Relaxed point defects in GeCu2S3 (Cc)

Each is one defect in a periodic cell, named by the atoms that it adds and removes. Nearby atoms may have rearranged, and its site needn't be the most stable one. Unless it was free, the lattice is the bulk crystal's, which may come from another functional.

One interstitial H atom (Cu16Ge8HS24, charge +1), loosely relaxed in r2SCAN+rVV10:
49
Lattice="-5.2563 5.584 6.0926 -5.2563 -5.584 6.0926 7.5341 5.584 6.0237" pbc="T T T"
Ge -1.019 -0.991 3.104
S 1.043 2.81 3.718
S -2.12 0.916 3.791
Cu -2.057 -2.737 5.995
Cu 1.133 2.77 5.992
Cu -2.067 4.58 6.025
Cu 4.282 4.623 6.003
Ge -2.015 0.958 6.141
S -3.145 -0.945 6.833
S 0.109 0.918 6.768
S -3.125 2.755 6.792
S 3.274 2.764 6.764
S 0.073 4.623 6.82
S 6.437 4.609 6.772
H -3.312 6.545 7.938
Cu 0.052 0.896 9.046
Cu -3.096 2.692 9.048
Cu 3.269 2.762 9.02
Cu 3.256 6.485 9.041
Cu -6.368 -2.833 9.051
Cu -6.319 0.909 9.114
Ge -3.034 -0.997 9.181
Ge 0.146 4.556 9.175
S -7.326 -0.961 9.842
S -0.918 -0.978 9.819
S 2.217 0.916 9.81
S -7.361 2.774 9.83
S -0.964 2.757 9.818
S -4.124 4.555 9.775
S 2.272 4.616 9.802
Cu -3.127 6.495 9.825
S 2.237 8.348 9.8
S -4.168 0.891 9.882
S -0.908 6.511 9.903
Ge 2.177 0.964 12.122
Cu -0.97 2.807 12.086
Cu -4.139 4.648 12.052
Cu 2.233 4.648 12.078
Cu 2.256 8.381 12.065
Ge -4.069 0.963 12.232
Ge -0.835 6.553 12.258
S -8.36 0.926 12.687
S 1.193 2.799 12.825
S -1.943 0.927 12.853
S -5.171 2.783 12.858
S -2.001 4.645 12.89
S 1.286 6.521 12.868
Cu -5.165 2.767 15.117
Ge -1.917 4.561 15.237

One interstitial H atom (Cu16Ge8HS24, charge -1), loosely relaxed in r2SCAN+rVV10:
49
Lattice="-5.2563 5.584 6.0926 -5.2563 -5.584 6.0926 7.5341 5.584 6.0237" pbc="T T T"
Cu -1.05 2.7 3.015
Ge -1.043 -0.888 3.155
S 1.113 2.84 3.736
S -2.11 0.917 3.892
Cu 1.13 2.854 5.983
Cu -2.068 4.671 5.997
Cu 4.303 4.657 6.01
Ge -5.204 -4.617 6.189
S -3.2 -1.05 6.751
Ge -2.033 0.977 6.781
S 0.211 0.976 6.788
S 3.279 2.793 6.768
S -3.175 2.887 6.781
S 0.059 4.658 6.813
S 6.456 4.654 6.795
H -2.102 0.832 8.359
Cu 3.31 2.796 9.036
Cu 3.328 6.507 9.05
Ge -3.017 -0.96 9.104
Cu -6.308 0.93 9.072
Cu 0.192 0.892 9.101
Cu -3.167 2.861 9.094
Cu -3.149 6.547 9.093
Cu 0.114 8.33 9.057
Ge 0.137 4.581 9.171
S -7.279 -0.964 9.815
S -0.88 -0.986 9.831
S -7.322 2.799 9.816
S -0.953 2.772 9.818
S 2.269 4.647 9.772
S 2.263 8.362 9.793
S 2.3 0.936 9.867
S -4.182 0.954 9.889
S -4.159 4.693 9.863
S -0.979 6.503 9.852
Cu 2.193 4.609 12.048
Cu -7.31 2.767 12.082
Cu -0.956 2.802 12.089
Cu -4.15 4.648 12.142
Cu 2.226 8.396 12.068
Ge -4.084 0.988 12.214
Ge -0.883 6.569 12.207
S -1.962 0.941 12.85
S 1.199 2.758 12.848
S 1.251 6.513 12.809
S -8.33 0.935 12.902
S -5.18 2.792 12.881
S -1.988 4.648 12.9
Ge -1.88 4.584 15.26

One interstitial H atom (Cu16Ge8HS24, atomic moments summing to 0.8 μB), loosely relaxed in r2SCAN+rVV10:
49
Lattice="-5.2563 5.584 6.0926 -5.2563 -5.584 6.0926 7.5341 5.584 6.0237" pbc="T T T"
Ge -1.065 -0.908 3.025
S -2.156 1.018 3.494
S 1.057 2.793 3.819
Ge -1.844 0.745 5.975
Cu -2.07 4.713 5.991
Cu 4.281 4.702 6.011
Cu -2.117 -2.676 6.062
Cu 1.142 2.85 6.073
Ge -5.201 -4.576 6.154
S -3.053 2.757 6.53
S 6.464 4.658 6.716
S 3.293 2.844 6.797
S 0.044 4.667 6.842
S 0.231 0.985 6.886
S -3.244 -0.939 6.973
H -2.896 2.572 7.896
Cu -6.267 -2.738 8.986
Cu 3.182 6.518 8.994
Cu -3.13 6.588 9.047
Cu 0.068 0.886 9.116
Cu -6.394 1.014 9.085
Cu 3.271 2.796 9.062
Ge -3.107 -0.996 9.235
Ge 0.12 4.641 9.187
S -7.312 -0.916 9.808
S -0.97 -0.944 9.84
S 2.237 0.942 9.843
S -0.943 2.781 9.8
Cu -3.136 2.854 9.791
S 2.248 4.661 9.8
S -4.199 4.761 9.816
S 2.226 8.4 9.78
S -4.251 0.936 9.92
S -7.371 2.876 9.878
S -0.998 6.547 9.873
Cu 2.263 8.404 12.046
Cu -0.988 2.814 12.063
Cu -4.145 4.684 12.109
Cu 2.203 4.694 12.08
Ge -0.887 6.619 12.226
Ge -4.149 1.019 12.262
S -2.01 0.971 12.825
S 1.195 2.809 12.757
S 1.243 6.571 12.837
S -8.331 0.983 12.87
S -5.212 2.853 12.894
S -1.977 4.676 12.884
Cu -5.197 2.796 15.163
Ge -1.912 4.615 15.229
